Relaxed structures from a DFT study of these cases:
- MoO2Cl2 adsorbed on a full inhibitor layer of acetylacetone (enol) (bound by Hacac → C5H7O2* + ½ H2; 3.4 per nm²) on bare TiN(100)
- the reaction MoO2Cl2 → MoO2Cl* + Cl* at a full inhibitor layer of acetylacetone (enol) (bound by Hacac → C5H7O2* + ½ H2; 3.4 per nm²) on bare TiN(100)
- MoO2Cl2 adsorbed on a full inhibitor layer of acetylacetone (enol) (bound by Hacac → C5H7O2* + ½ H2; 3.4 per nm²), less one molecule per cell, on bare TiN(100)
- the reaction MoO2Cl2 → MoO2Cl* + Cl* at a full inhibitor layer of acetylacetone (enol) (bound by Hacac → C5H7O2* + ½ H2; 3.4 per nm²), less one molecule per cell, on bare TiN(100)
- the reaction MoO2Cl2 → MoO2Cl2* (between the inhibitors) at a full inhibitor layer of acetylacetone (enol) (bound by Hacac → C5H7O2* + ½ H2; 3.4 per nm²), less one molecule per cell, on bare TiN(100)

They can include metastable forms and reference structures, such as a clean host or a free molecule. Learned potentials proposed many of the starting structures, and made any amorphous part.

A slab (C30Cl2H42MoN80O14Ti80), relaxed in r2SCAN+rVV10 with the first 80 atoms held:
249
Lattice="13.3585 0 0 0 13.3585 0 0 0 30" pbc="T T F"
N 0 0 6
N 6.679 0 6
Ti 4.676 0.668 6
Ti 11.355 0.668 6
N 2.672 1.336 6
N 9.351 1.336 6
Ti 0.668 2.004 6
Ti 7.347 2.004 6
N 5.343 2.672 6
N 12.023 2.672 6
Ti 3.34 3.34 6
Ti 10.019 3.34 6
N 1.336 4.008 6
N 8.015 4.008 6
Ti 6.011 4.676 6
Ti 12.691 4.676 6
N 4.008 5.343 6
N 10.687 5.343 6
Ti 2.004 6.011 6
Ti 8.683 6.011 6
N 0 6.679 6
N 6.679 6.679 6
Ti 4.676 7.347 6
Ti 11.355 7.347 6
N 2.672 8.015 6
N 9.351 8.015 6
Ti 0.668 8.683 6
Ti 7.347 8.683 6
N 5.343 9.351 6
N 12.023 9.351 6
Ti 3.34 10.019 6
Ti 10.019 10.019 6
N 1.336 10.687 6
N 8.015 10.687 6
Ti 6.011 11.355 6
Ti 12.691 11.355 6
N 4.008 12.023 6
N 10.687 12.023 6
Ti 2.004 12.691 6
Ti 8.683 12.691 6
Ti 0 0 8.112
Ti 6.679 0 8.112
N 4.676 0.668 8.112
N 11.355 0.668 8.112
Ti 2.672 1.336 8.112
Ti 9.351 1.336 8.112
N 0.668 2.004 8.112
N 7.347 2.004 8.112
Ti 5.343 2.672 8.112
Ti 12.023 2.672 8.112
N 3.34 3.34 8.112
N 10.019 3.34 8.112
Ti 1.336 4.008 8.112
Ti 8.015 4.008 8.112
N 6.011 4.676 8.112
N 12.691 4.676 8.112
Ti 4.008 5.343 8.112
Ti 10.687 5.343 8.112
N 2.004 6.011 8.112
N 8.683 6.011 8.112
Ti 0 6.679 8.112
Ti 6.679 6.679 8.112
N 4.676 7.347 8.112
N 11.355 7.347 8.112
Ti 2.672 8.015 8.112
Ti 9.351 8.015 8.112
N 0.668 8.683 8.112
N 7.347 8.683 8.112
Ti 5.343 9.351 8.112
Ti 12.023 9.351 8.112
N 3.34 10.019 8.112
N 10.019 10.019 8.112
Ti 1.336 10.687 8.112
Ti 8.015 10.687 8.112
N 6.011 11.355 8.112
N 12.691 11.355 8.112
Ti 4.008 12.023 8.112
Ti 10.687 12.023 8.112
N 2.004 12.691 8.112
N 8.683 12.691 8.112
N 6.678 0.003 10.241
N 13.357 0.003 10.241
Ti 4.642 0.657 10.216
Ti 11.321 0.658 10.215
Ti 0.698 2.008 10.232
Ti 7.378 2.008 10.23
N 5.343 2.672 10.236
N 12.023 2.672 10.237
Ti 3.306 3.339 10.228
Ti 9.986 3.339 10.228
Ti 6.047 4.686 10.219
Ti 12.726 4.685 10.221
N 4.008 5.341 10.241
N 10.688 5.342 10.242
Ti 1.981 6.019 10.228
Ti 8.66 6.02 10.228
Ti 4.669 7.353 10.231
Ti 11.348 7.353 10.232
Ti 0.694 8.666 10.224
Ti 7.374 8.666 10.224
N 5.343 9.351 10.241
N 12.022 9.351 10.241
Ti 3.311 10.033 10.222
Ti 9.99 10.033 10.223
Ti 6.016 11.35 10.231
Ti 12.695 11.35 10.231
Ti 2.025 12.681 10.225
Ti 8.704 12.68 10.223
N 2.672 1.332 10.26
N 9.351 1.333 10.26
N 1.335 4.01 10.27
N 8.014 4.01 10.269
N 6.671 6.685 10.261
N 13.351 6.684 10.261
N 2.677 8.015 10.263
N 9.356 8.015 10.264
N 1.329 10.686 10.261
N 8.008 10.686 10.261
N 4.015 12.016 10.258
N 10.694 12.016 10.258
Ti 5.348 2.672 12.207
Ti 12.027 2.672 12.209
Ti 4.007 5.352 12.217
Ti 10.686 5.353 12.218
Ti 5.342 9.352 12.22
Ti 12.021 9.352 12.221
Ti 0 13.352 12.222
Ti 6.679 13.351 12.221
N 4.702 0.672 12.305
N 11.381 0.672 12.302
N 3.354 3.346 12.339
N 10.032 3.347 12.336
N 5.985 4.668 12.321
N 12.666 4.669 12.324
N 2.018 6.008 12.304
N 8.697 6.01 12.304
N 4.671 7.348 12.324
N 11.35 7.349 12.327
N 0.654 8.69 12.296
N 7.332 8.69 12.296
N 3.351 10.015 12.291
N 10.03 10.016 12.291
N 6.014 11.357 12.326
N 12.693 11.357 12.326
N 1.989 12.693 12.302
N 8.669 12.693 12.3
Ti 2.666 1.339 12.394
Ti 9.344 1.34 12.395
N 0.652 1.992 12.361
N 7.331 1.992 12.36
Ti 1.334 4.009 12.437
Ti 8.013 4.01 12.435
Ti 0.003 6.677 12.415
Ti 6.681 6.678 12.414
Ti 2.671 8.021 12.432
Ti 9.349 8.022 12.438
Ti 1.329 10.684 12.426
Ti 8.008 10.685 12.427
Ti 4 12.027 12.397
Ti 10.68 12.027 12.4
O 2.943 1.165 14.37
O 9.623 1.17 14.365
O 1.219 4.087 14.413
O 7.883 4.101 14.404
O 6.643 6.699 14.363
O 13.332 6.7 14.365
O 2.662 8.06 14.377
O 9.334 8.067 14.382
O 1.39 10.661 14.369
O 8.066 10.671 14.368
O 4.094 11.929 14.387
O 10.773 11.93 14.385
H 11.79 3.145 14.821
H 5.078 3.149 14.865
C 3.895 1.395 15.182
C 10.591 1.406 15.158
H 3.384 3.476 15.223
H 10.097 3.493 15.173
C 10.929 2.841 15.435
C 4.222 2.83 15.478
C 4.594 12.377 15.465
C 11.28 12.389 15.458
C 0.665 4.07 15.563
C 7.34 4.073 15.558
C 6.431 6.409 15.58
C 13.103 6.402 15.576
C 2.57 8.243 15.631
C 9.245 8.254 15.636
C 1.717 10.611 15.596
C 8.401 10.627 15.594
H 0.713 1.94 15.716
H 7.253 1.951 15.69
C 4.638 0.382 15.804
C 11.339 0.395 15.778
H 5.209 8.122 15.945
H 11.9 8.13 15.929
H 5.825 10.694 15.905
H 12.495 10.7 15.924
H 0.78 12.502 15.941
H 7.457 12.515 15.938
H 3.587 6.401 16.03
H 10.218 6.385 16.037
C 6.654 5.145 16.142
C 13.329 5.137 16.138
C 2.204 9.459 16.229
C 8.888 9.477 16.228
C 7.5 2.8 16.335
C 0.832 2.809 16.367
C 5.111 11.344 16.417
C 11.785 11.364 16.424
C 1.543 11.872 16.395
C 8.229 11.892 16.387
H 2.471 12.449 16.385
H 9.151 12.477 16.365
H 4.536 2.979 16.511
H 11.238 2.999 16.468
C 2.856 7.056 16.506
C 9.527 7.076 16.52
C 5.983 7.543 16.452
C 12.636 7.52 16.457
H 11.942 0.681 16.63
H 8.543 2.668 16.629
H 1.941 6.472 16.634
H 6.831 8.219 16.596
H 5.249 0.663 16.653
H 8.604 6.523 16.709
H 0.131 8.172 16.664
H 4.272 10.708 16.708
H 10.939 10.739 16.719
H 1.846 2.761 16.772
H 0.133 2.765 17.202
H 6.896 2.789 17.24
H 6.375 5.02 17.179
H 12.975 4.999 17.151
H 2.288 9.504 17.308
H 8.978 9.525 17.307
H 5.565 11.776 17.306
H 12.235 11.804 17.309
H 5.633 7.209 17.426
H 12.229 7.154 17.398
H 1.293 11.663 17.435
H 7.993 11.69 17.432
H 3.204 7.351 17.495
H 9.923 7.373 17.489
O 11.151 5.047 18.589
O 8.357 4.714 18.902
Cl 10.133 1.939 18.959
Mo 9.904 4.19 19.375
Cl 10.143 4.318 21.64

A slab (C30Cl2H42MoN80O14Ti80), relaxed in r2SCAN+rVV10 with the first 80 atoms held:
249
Lattice="13.3585 0 0 0 13.3585 0 0 0 30" pbc="T T F"
N 0 0 6
N 6.679 0 6
Ti 4.676 0.668 6
Ti 11.355 0.668 6
N 2.672 1.336 6
N 9.351 1.336 6
Ti 0.668 2.004 6
Ti 7.347 2.004 6
N 5.343 2.672 6
N 12.023 2.672 6
Ti 3.34 3.34 6
Ti 10.019 3.34 6
N 1.336 4.008 6
N 8.015 4.008 6
Ti 6.011 4.676 6
Ti 12.691 4.676 6
N 4.008 5.343 6
N 10.687 5.343 6
Ti 2.004 6.011 6
Ti 8.683 6.011 6
N 0 6.679 6
N 6.679 6.679 6
Ti 4.676 7.347 6
Ti 11.355 7.347 6
N 2.672 8.015 6
N 9.351 8.015 6
Ti 0.668 8.683 6
Ti 7.347 8.683 6
N 5.343 9.351 6
N 12.023 9.351 6
Ti 3.34 10.019 6
Ti 10.019 10.019 6
N 1.336 10.687 6
N 8.015 10.687 6
Ti 6.011 11.355 6
Ti 12.691 11.355 6
N 4.008 12.023 6
N 10.687 12.023 6
Ti 2.004 12.691 6
Ti 8.683 12.691 6
Ti 0 0 8.112
Ti 6.679 0 8.112
N 4.676 0.668 8.112
N 11.355 0.668 8.112
Ti 2.672 1.336 8.112
Ti 9.351 1.336 8.112
N 0.668 2.004 8.112
N 7.347 2.004 8.112
Ti 5.343 2.672 8.112
Ti 12.023 2.672 8.112
N 3.34 3.34 8.112
N 10.019 3.34 8.112
Ti 1.336 4.008 8.112
Ti 8.015 4.008 8.112
N 6.011 4.676 8.112
N 12.691 4.676 8.112
Ti 4.008 5.343 8.112
Ti 10.687 5.343 8.112
N 2.004 6.011 8.112
N 8.683 6.011 8.112
Ti 0 6.679 8.112
Ti 6.679 6.679 8.112
N 4.676 7.347 8.112
N 11.355 7.347 8.112
Ti 2.672 8.015 8.112
Ti 9.351 8.015 8.112
N 0.668 8.683 8.112
N 7.347 8.683 8.112
Ti 5.343 9.351 8.112
Ti 12.023 9.351 8.112
N 3.34 10.019 8.112
N 10.019 10.019 8.112
Ti 1.336 10.687 8.112
Ti 8.015 10.687 8.112
N 6.011 11.355 8.112
N 12.691 11.355 8.112
Ti 4.008 12.023 8.112
Ti 10.687 12.023 8.112
N 2.004 12.691 8.112
N 8.683 12.691 8.112
N -0.001 0.003 10.242
N 6.678 0.003 10.24
Ti 4.642 0.657 10.216
Ti 11.322 0.658 10.216
Ti 0.698 2.01 10.234
Ti 7.377 2.01 10.231
N 5.344 2.672 10.237
N 12.023 2.672 10.237
Ti 3.307 3.338 10.229
Ti 9.987 3.338 10.229
Ti 6.046 4.686 10.22
Ti 12.725 4.685 10.222
N 4.008 5.341 10.241
N 10.688 5.341 10.242
Ti 1.981 6.019 10.228
Ti 8.661 6.019 10.229
Ti 4.67 7.353 10.231
Ti 11.35 7.352 10.234
Ti 0.693 8.667 10.226
Ti 7.373 8.667 10.225
N 5.343 9.351 10.241
N 12.022 9.351 10.242
Ti 3.312 10.033 10.224
Ti 9.992 10.032 10.223
Ti 6.015 11.35 10.231
Ti 12.694 11.35 10.233
Ti 2.025 12.681 10.226
Ti 8.705 12.68 10.224
N 2.671 1.333 10.262
N 9.351 1.332 10.26
N 1.335 4.01 10.271
N 8.015 4.011 10.27
N 6.672 6.685 10.26
N 13.351 6.684 10.262
N 2.677 8.015 10.263
N 9.356 8.015 10.264
N 1.329 10.687 10.264
N 8.009 10.686 10.262
N 4.014 12.016 10.258
N 10.694 12.016 10.258
Ti 5.349 2.672 12.207
Ti 12.026 2.672 12.211
Ti 4.007 5.353 12.216
Ti 10.685 5.354 12.217
Ti 5.343 9.352 12.219
Ti 12.022 9.352 12.221
Ti 0.002 13.351 12.222
Ti 6.681 13.35 12.219
N 4.702 0.672 12.304
N 11.38 0.671 12.301
N 3.355 3.347 12.341
N 10.03 3.345 12.335
N 5.986 4.669 12.322
N 12.666 4.669 12.324
N 2.018 6.009 12.304
N 8.696 6.009 12.307
N 4.672 7.348 12.323
N 11.352 7.348 12.327
N 0.655 8.69 12.298
N 7.334 8.69 12.297
N 3.352 10.015 12.292
N 10.03 10.015 12.291
N 6.015 11.357 12.327
N 12.694 11.357 12.329
N 1.99 12.694 12.305
N 8.669 12.692 12.301
Ti 2.667 1.34 12.398
Ti 9.341 1.34 12.395
N 0.652 1.993 12.364
N 7.331 1.992 12.361
Ti 1.335 4.01 12.438
Ti 8.011 4.011 12.435
Ti 0.004 6.676 12.416
Ti 6.682 6.676 12.411
Ti 2.67 8.021 12.431
Ti 9.348 8.021 12.435
Ti 1.332 10.683 12.433
Ti 8.01 10.684 12.429
Ti 3.999 12.028 12.399
Ti 10.678 12.027 12.4
O 2.945 1.178 14.374
O 9.606 1.164 14.364
O 1.216 4.108 14.413
O 7.878 4.1 14.417
O 6.643 6.7 14.364
O 13.332 6.702 14.373
O 2.667 8.053 14.373
O 9.342 8.058 14.381
O 1.401 10.658 14.379
O 8.077 10.661 14.371
O 4.085 11.942 14.387
O 10.764 11.932 14.384
H 11.809 3.145 14.813
H 5.101 3.15 14.92
C 10.593 1.413 15.133
H 10.097 3.493 15.093
C 3.895 1.403 15.19
H 3.393 3.486 15.22
C 10.922 2.851 15.395
C 11.289 12.402 15.443
C 4.22 2.836 15.499
C 4.598 12.386 15.46
C 0.659 4.072 15.56
C 7.366 4.093 15.583
C 6.429 6.423 15.581
C 13.102 6.404 15.584
C 2.584 8.234 15.628
C 9.267 8.252 15.634
C 1.739 10.606 15.602
C 8.423 10.623 15.593
C 11.359 0.413 15.744
H 0.789 1.946 15.689
C 4.641 0.388 15.805
H 7.585 1.976 15.776
H 11.914 8.145 15.945
H 5.219 8.15 15.921
H 5.853 10.716 15.873
H 12.514 10.725 15.917
H 7.531 12.541 15.911
H 0.898 12.55 15.914
H 3.611 6.397 16.023
H 10.257 6.392 16.034
C 13.315 5.135 16.141
C 6.664 5.165 16.154
C 2.229 9.449 16.23
C 8.917 9.473 16.228
C 0.831 2.81 16.355
C 7.596 2.862 16.413
H 11.194 3.029 16.437
C 5.978 7.565 16.443
C 5.135 11.351 16.397
C 11.808 11.392 16.416
C 1.568 11.856 16.419
C 8.255 11.884 16.392
H 9.198 12.433 16.438
H 4.496 2.977 16.545
C 2.866 7.04 16.494
C 9.549 7.068 16.515
C 12.656 7.534 16.463
H 2.527 12.364 16.538
H 5.261 0.667 16.649
H 11.993 0.704 16.572
H 1.955 6.445 16.596
H 0.159 8.183 16.647
H 6.832 8.232 16.599
H 8.626 6.503 16.665
H 4.305 10.7 16.687
H 10.965 10.769 16.726
H 1.821 2.8 16.822
H 8.588 2.908 16.876
H 0.092 2.731 17.149
H 6.869 2.768 17.219
H 6.365 5.042 17.188
H 12.964 4.977 17.154
H 2.32 9.494 17.309
H 9.016 9.527 17.306
H 5.589 11.779 17.287
H 12.259 11.851 17.293
H 5.606 7.239 17.411
H 12.268 7.188 17.419
H 1.194 11.636 17.419
H 7.957 11.677 17.42
H 3.193 7.325 17.493
H 9.919 7.364 17.495
O 11.574 3.385 18.658
Cl 9.516 0.832 18.966
Cl 13.086 0.527 19.232
Mo 11.371 2.007 19.646
O 11.279 2.38 21.29

A slab (C30Cl2H42MoN80O14Ti80, net moment 0.7 μB), relaxed in r2SCAN+rVV10 with the first 80 atoms held:
249
Lattice="13.3585 0 0 0 13.3585 0 0 0 30" pbc="T T F"
N 0 0 6
N 6.679 0 6
Ti 4.676 0.668 6
Ti 11.355 0.668 6
N 2.672 1.336 6
N 9.351 1.336 6
Ti 0.668 2.004 6
Ti 7.347 2.004 6
N 5.343 2.672 6
N 12.023 2.672 6
Ti 3.34 3.34 6
Ti 10.019 3.34 6
N 1.336 4.008 6
N 8.015 4.008 6
Ti 6.011 4.676 6
Ti 12.691 4.676 6
N 4.008 5.343 6
N 10.687 5.343 6
Ti 2.004 6.011 6
Ti 8.683 6.011 6
N 0 6.679 6
N 6.679 6.679 6
Ti 4.676 7.347 6
Ti 11.355 7.347 6
N 2.672 8.015 6
N 9.351 8.015 6
Ti 0.668 8.683 6
Ti 7.347 8.683 6
N 5.343 9.351 6
N 12.023 9.351 6
Ti 3.34 10.019 6
Ti 10.019 10.019 6
N 1.336 10.687 6
N 8.015 10.687 6
Ti 6.011 11.355 6
Ti 12.691 11.355 6
N 4.008 12.023 6
N 10.687 12.023 6
Ti 2.004 12.691 6
Ti 8.683 12.691 6
Ti 0 0 8.112
Ti 6.679 0 8.112
N 4.676 0.668 8.112
N 11.355 0.668 8.112
Ti 2.672 1.336 8.112
Ti 9.351 1.336 8.112
N 0.668 2.004 8.112
N 7.347 2.004 8.112
Ti 5.343 2.672 8.112
Ti 12.023 2.672 8.112
N 3.34 3.34 8.112
N 10.019 3.34 8.112
Ti 1.336 4.008 8.112
Ti 8.015 4.008 8.112
N 6.011 4.676 8.112
N 12.691 4.676 8.112
Ti 4.008 5.343 8.112
Ti 10.687 5.343 8.112
N 2.004 6.011 8.112
N 8.683 6.011 8.112
Ti 0 6.679 8.112
Ti 6.679 6.679 8.112
N 4.676 7.347 8.112
N 11.355 7.347 8.112
Ti 2.672 8.015 8.112
Ti 9.351 8.015 8.112
N 0.668 8.683 8.112
N 7.347 8.683 8.112
Ti 5.343 9.351 8.112
Ti 12.023 9.351 8.112
N 3.34 10.019 8.112
N 10.019 10.019 8.112
Ti 1.336 10.687 8.112
Ti 8.015 10.687 8.112
N 6.011 11.355 8.112
N 12.691 11.355 8.112
Ti 4.008 12.023 8.112
Ti 10.687 12.023 8.112
N 2.004 12.691 8.112
N 8.683 12.691 8.112
N -0.001 0.003 10.241
N 6.678 0.003 10.24
Ti 4.642 0.657 10.216
Ti 11.322 0.658 10.215
Ti 0.698 2.008 10.232
Ti 7.378 2.008 10.23
N 5.344 2.672 10.237
N 12.023 2.672 10.237
Ti 3.306 3.339 10.228
Ti 9.986 3.34 10.228
Ti 6.047 4.686 10.219
Ti 12.726 4.685 10.221
N 4.009 5.341 10.241
N 10.688 5.342 10.242
Ti 1.981 6.019 10.228
Ti 8.661 6.02 10.228
Ti 4.67 7.353 10.231
Ti 11.348 7.353 10.232
Ti 0.694 8.665 10.224
Ti 7.374 8.666 10.224
N 5.343 9.351 10.241
N 12.022 9.351 10.241
Ti 3.312 10.033 10.222
Ti 9.991 10.033 10.223
Ti 6.016 11.35 10.231
Ti 12.695 11.35 10.231
Ti 2.026 12.681 10.224
Ti 8.705 12.68 10.223
N 2.672 1.333 10.261
N 9.351 1.333 10.26
N 1.335 4.01 10.271
N 8.015 4.011 10.27
N 6.672 6.685 10.261
N 13.351 6.684 10.262
N 2.677 8.015 10.263
N 9.357 8.015 10.265
N 1.329 10.686 10.262
N 8.009 10.686 10.262
N 4.015 12.016 10.258
N 10.695 12.016 10.259
Ti 5.349 2.671 12.208
Ti 12.027 2.672 12.21
Ti 4.007 5.352 12.217
Ti 10.686 5.353 12.218
Ti 5.343 9.352 12.22
Ti 12.022 9.352 12.222
Ti 0.002 13.351 12.221
Ti 6.681 13.351 12.219
N 4.703 0.672 12.304
N 11.382 0.671 12.302
N 3.354 3.346 12.339
N 10.032 3.347 12.335
N 5.985 4.668 12.32
N 12.666 4.669 12.324
N 2.018 6.009 12.304
N 8.697 6.01 12.304
N 4.672 7.348 12.324
N 11.351 7.349 12.326
N 0.655 8.69 12.296
N 7.333 8.69 12.296
N 3.352 10.015 12.291
N 10.031 10.016 12.291
N 6.015 11.357 12.325
N 12.694 11.357 12.326
N 1.99 12.693 12.302
N 8.67 12.694 12.3
Ti 2.667 1.34 12.395
Ti 9.345 1.34 12.396
N 0.652 1.991 12.36
N 7.332 1.991 12.359
Ti 1.334 4.009 12.438
Ti 8.013 4.01 12.436
Ti 0.004 6.677 12.416
Ti 6.681 6.678 12.415
Ti 2.671 8.021 12.432
Ti 9.349 8.022 12.439
Ti 1.33 10.684 12.427
Ti 8.009 10.686 12.428
Ti 4.001 12.027 12.399
Ti 10.681 12.027 12.402
O 2.938 1.169 14.371
O 9.618 1.172 14.365
O 1.219 4.086 14.412
O 7.881 4.1 14.402
O 6.644 6.699 14.362
O 13.333 6.699 14.364
O 2.662 8.061 14.377
O 9.332 8.07 14.382
O 1.389 10.661 14.369
O 8.065 10.673 14.368
O 4.093 11.934 14.388
O 10.771 11.935 14.385
H 11.785 3.146 14.823
H 5.071 3.151 14.87
C 3.887 1.398 15.187
C 10.584 1.409 15.161
H 3.378 3.479 15.23
H 10.092 3.495 15.177
C 10.923 2.843 15.437
C 4.216 2.833 15.483
C 4.588 12.381 15.469
C 11.273 12.392 15.461
C 0.661 4.067 15.561
C 7.335 4.07 15.556
C 6.428 6.406 15.579
C 13.101 6.4 15.576
C 2.568 8.243 15.631
C 9.242 8.255 15.637
C 1.715 10.611 15.596
C 8.399 10.629 15.595
H 0.702 1.937 15.711
H 7.247 1.948 15.687
C 4.624 0.384 15.814
C 11.325 0.397 15.788
H 5.206 8.119 15.945
H 11.898 8.126 15.928
H 5.82 10.697 15.908
H 12.489 10.702 15.928
H 0.777 12.502 15.942
H 7.455 12.517 15.94
H 3.582 6.4 16.029
H 10.211 6.385 16.037
C 6.648 5.142 16.139
C 13.326 5.135 16.136
C 2.201 9.458 16.229
C 8.883 9.478 16.23
C 7.493 2.796 16.331
C 0.823 2.805 16.363
C 5.107 11.347 16.419
C 11.779 11.366 16.426
C 1.539 11.871 16.396
C 8.226 11.893 16.389
H 2.467 12.448 16.389
H 9.148 12.478 16.37
H 4.532 2.979 16.516
H 11.231 2.998 16.471
C 2.852 7.056 16.505
C 9.522 7.078 16.52
C 5.979 7.539 16.452
C 12.632 7.516 16.457
H 11.922 0.682 16.645
H 8.535 2.666 16.63
H 1.937 6.473 16.634
H 6.827 8.213 16.599
H 5.233 0.664 16.665
H 8.599 6.524 16.711
H 0.126 8.168 16.667
H 4.266 10.711 16.709
H 10.932 10.741 16.72
H 1.837 2.754 16.769
H 12.966 4.995 17.147
H 0.124 2.762 17.197
H 6.89 2.788 17.237
H 6.372 5.016 17.177
H 2.283 9.502 17.309
H 8.972 9.525 17.308
H 5.558 11.778 17.309
H 12.227 11.806 17.313
H 12.224 7.147 17.395
H 5.629 7.203 17.425
H 1.287 11.661 17.436
H 7.99 11.69 17.434
H 3.2 7.35 17.494
H 9.919 7.371 17.49
O 11.163 5.062 18.53
O 8.333 4.719 18.837
Cl 10.139 1.941 18.928
Mo 9.894 4.214 19.307
Cl 10.134 4.289 21.585
